Relaxed structures from a DFT study of MeOH adsorbed on bare In0.5Ga0.5As(110)

They can include metastable forms and reference structures, such as a clean host or a free molecule. Learned potentials proposed many of the starting structures, and made any amorphous part.

A slab (As30CGa15H4In15O), relaxed in r2SCAN+rVV10 with the first 24 atoms held:
66
Lattice="10.1604 0 0 -0.0606 14.3474 0 0 0 26" pbc="T T F"
As 9.29 2.441 5
As 2.495 7.223 5.001
As 5.863 12.005 5.002
As 2.868 0.101 5.187
As 6.235 4.884 5.186
As 9.6 9.665 5.185
In 0.324 0.246 5.726
In 3.692 5.027 5.726
In 7.057 9.808 5.729
Ga 7.025 2.679 5.833
Ga 0.23 7.46 5.834
Ga 3.598 12.243 5.835
As 5.894 1.146 7.337
In 0.028 3.471 7.277
As 9.26 5.927 7.338
In 3.393 8.253 7.279
As 2.467 10.711 7.339
In 6.761 13.036 7.279
Ga 3.418 1.101 7.382
Ga 6.785 5.884 7.382
Ga -0.008 10.668 7.379
As 2.648 3.445 7.492
As 6.013 8.226 7.495
As 9.381 13.01 7.493
As 5.928 4.781 9.446
As 9.294 9.546 9.435
As 2.495 14.332 9.435
In 6.857 2.33 9.467
As 9.478 2.277 9.535
Ga 3.444 4.686 9.489
In 0.047 7.084 9.493
As 2.675 7.052 9.537
Ga 6.81 9.457 9.493
As 6.043 11.821 9.525
In 3.419 11.878 9.481
Ga 0.011 14.259 9.485
As 2.534 3.523 11.479
As 5.911 8.293 11.496
Ga 6.796 13.048 11.545
As 9.268 13.095 11.484
As 6.085 1.036 11.581
Ga 0.067 3.449 11.605
As 9.427 5.795 11.642
Ga 3.443 8.23 11.592
As 2.642 10.575 11.621
In 3.466 1.072 11.672
In 6.798 5.81 11.74
In 0.016 10.638 11.684
Ga 0.334 7.378 13.136
Ga 3.678 12.166 13.116
In 0.298 0.281 13.247
In 7.056 9.823 13.248
Ga 7.067 2.429 13.347
In 3.669 5.024 13.264
As 6.025 12.176 13.74
As 9.478 2.612 13.786
As 2.677 7.38 13.785
As 2.712 14.215 13.946
As 6.125 4.61 14
As 9.524 9.447 13.971
H 6.362 0.219 14.618
O 6.587 1.123 14.923
H 4.71 1.642 15.69
C 5.736 1.496 16.028
H 6.139 2.421 16.431
H 5.776 0.711 16.782

A slab (As30CGa15H4In15O), relaxed in r2SCAN+rVV10 with the first 24 atoms held:
66
Lattice="10.1604 0 0 -0.0606 14.3474 0 0 0 26" pbc="T T F"
As 9.29 2.441 5
As 2.495 7.223 5.001
As 5.863 12.005 5.002
As 2.868 0.101 5.187
As 6.235 4.884 5.186
As 9.6 9.665 5.185
In 0.324 0.246 5.726
In 3.692 5.027 5.726
In 7.057 9.808 5.729
Ga 7.025 2.679 5.833
Ga 0.23 7.46 5.834
Ga 3.598 12.243 5.835
As 5.894 1.146 7.337
In 0.028 3.471 7.277
As 9.26 5.927 7.338
In 3.393 8.253 7.279
As 2.467 10.711 7.339
In 6.761 13.036 7.279
Ga 3.418 1.101 7.382
Ga 6.785 5.884 7.382
Ga -0.008 10.668 7.379
As 2.648 3.445 7.492
As 6.013 8.226 7.495
As 9.381 13.01 7.493
As 5.927 4.761 9.436
As 9.299 9.553 9.436
As 2.501 14.338 9.445
In 6.84 2.299 9.494
As 9.466 2.273 9.53
Ga 3.442 4.682 9.49
In 0.053 7.094 9.481
As 2.678 7.052 9.536
Ga 6.814 9.474 9.481
As 6.037 11.833 9.529
In 3.413 11.879 9.488
Ga 0.018 14.261 9.481
As 2.531 3.511 11.48
As 5.899 8.293 11.463
As 9.284 13.107 11.463
As 6.058 1.016 11.648
Ga 0.066 3.444 11.593
As 9.44 5.795 11.618
Ga 3.434 8.242 11.59
Ga 6.826 13.031 11.558
In 3.421 1.047 11.727
In 6.815 5.839 11.69
As 2.658 10.595 11.65
In 0.025 10.654 11.682
Ga 7.141 2.602 13.142
Ga 0.341 7.368 13.12
In 3.669 5.034 13.236
In 7.046 9.796 13.219
Ga 3.683 12.19 13.176
In 0.185 0.173 13.402
As 9.479 2.612 13.775
As 2.678 7.381 13.782
As 6.062 12.144 13.751
As 9.511 9.423 13.945
As 6.137 4.653 13.965
As 2.674 14.218 14.004
H 8.165 13.143 14.775
O 9.023 13.512 15.066
H 9.788 11.717 15.822
C 9.553 12.73 16.152
H 0.3 13.23 16.482
H 8.832 12.706 16.969

A slab (As30CGa15H4In15O), relaxed in r2SCAN+rVV10 with the first 24 atoms held:
66
Lattice="10.1604 0 0 -0.0606 14.3474 0 0 0 26" pbc="T T F"
As 9.29 2.441 5
As 2.495 7.223 5.001
As 5.863 12.005 5.002
As 2.868 0.101 5.187
As 6.235 4.884 5.186
As 9.6 9.665 5.185
In 0.324 0.246 5.726
In 3.692 5.027 5.726
In 7.057 9.808 5.729
Ga 7.025 2.679 5.833
Ga 0.23 7.46 5.834
Ga 3.598 12.243 5.835
As 5.894 1.146 7.337
In 0.028 3.471 7.277
As 9.26 5.927 7.338
In 3.393 8.253 7.279
As 2.467 10.711 7.339
In 6.761 13.036 7.279
Ga 3.418 1.101 7.382
Ga 6.785 5.884 7.382
Ga -0.008 10.668 7.379
As 2.648 3.445 7.492
As 6.013 8.226 7.495
As 9.381 13.01 7.493
As 5.926 4.785 9.448
As 9.296 9.543 9.436
As 2.494 14.333 9.436
In 6.858 2.336 9.461
As 9.478 2.278 9.537
Ga 3.441 4.685 9.492
In 0.049 7.081 9.494
As 2.677 7.053 9.539
Ga 6.811 9.458 9.492
As 6.043 11.82 9.523
In 3.419 11.879 9.482
Ga 0.012 14.259 9.483
As 2.53 3.523 11.486
As 5.912 8.297 11.495
Ga 6.799 13.047 11.54
As 9.27 13.092 11.479
As 6.078 1.032 11.563
Ga 0.062 3.445 11.613
As 9.428 5.793 11.645
Ga 3.444 8.233 11.596
As 2.648 10.58 11.628
In 3.462 1.072 11.677
In 6.799 5.817 11.74
In 0.021 10.637 11.681
Ga 0.339 7.377 13.138
Ga 3.681 12.176 13.125
In 0.311 0.269 13.242
In 7.062 9.824 13.246
Ga 7.051 2.427 13.322
In 3.675 5.02 13.269
As 6.035 12.178 13.739
As 9.465 2.592 13.792
As 2.681 7.378 13.787
As 6.133 4.61 13.992
As 9.529 9.446 13.969
As 2.721 14.226 13.961
H 6.332 0.213 14.574
O 6.388 1.156 14.843
C 6.874 1.253 16.195
H 7.897 0.882 16.266
H 6.847 2.308 16.459
H 6.213 0.688 16.851

A slab (As30CGa15H4In15O), relaxed in r2SCAN+rVV10 with the first 24 atoms held:
66
Lattice="10.1604 0 0 -0.0606 14.3474 0 0 0 26" pbc="T T F"
As 9.29 2.441 5
As 2.495 7.223 5.001
As 5.863 12.005 5.002
As 2.868 0.101 5.187
As 6.235 4.884 5.186
As 9.6 9.665 5.185
In 0.324 0.246 5.726
In 3.692 5.027 5.726
In 7.057 9.808 5.729
Ga 7.025 2.679 5.833
Ga 0.23 7.46 5.834
Ga 3.598 12.243 5.835
As 5.894 1.146 7.337
In 0.028 3.471 7.277
As 9.26 5.927 7.338
In 3.393 8.253 7.279
As 2.467 10.711 7.339
In 6.761 13.036 7.279
Ga 3.418 1.101 7.382
Ga 6.785 5.884 7.382
Ga -0.008 10.668 7.379
As 2.648 3.445 7.492
As 6.013 8.226 7.495
As 9.381 13.01 7.493
As 5.926 4.764 9.437
As 9.301 9.551 9.438
As 2.501 14.338 9.444
In 6.842 2.303 9.491
As 9.468 2.276 9.534
Ga 3.44 4.685 9.49
In 0.053 7.091 9.484
As 2.678 7.056 9.538
Ga 6.815 9.472 9.483
As 6.036 11.831 9.525
In 3.412 11.879 9.488
Ga 0.019 14.263 9.477
As 9.281 13.1 11.449
As 2.531 3.514 11.481
As 5.903 8.3 11.472
Ga 6.823 13.03 11.55
As 6.059 1.016 11.64
Ga 0.066 3.445 11.6
As 9.442 5.798 11.629
Ga 3.437 8.245 11.594
As 2.657 10.597 11.649
In 3.424 1.052 11.722
In 6.817 5.844 11.689
In 0.025 10.649 11.688
Ga 7.136 2.604 13.134
Ga 0.334 7.383 13.13
In 3.667 5.04 13.236
In 7.058 9.802 13.228
Ga 3.675 12.198 13.171
In 0.19 0.162 13.381
As 6.054 12.149 13.742
As 9.473 2.6 13.782
As 2.677 7.384 13.784
As 6.136 4.653 13.963
As 9.522 9.443 13.967
As 2.674 14.228 13.997
H 8.16 13.1 14.644
O 9.053 13.345 14.965
H 8.438 0.417 16.349
C 8.946 13.833 16.314
H 9.96 14.011 16.664
H 8.471 13.077 16.938
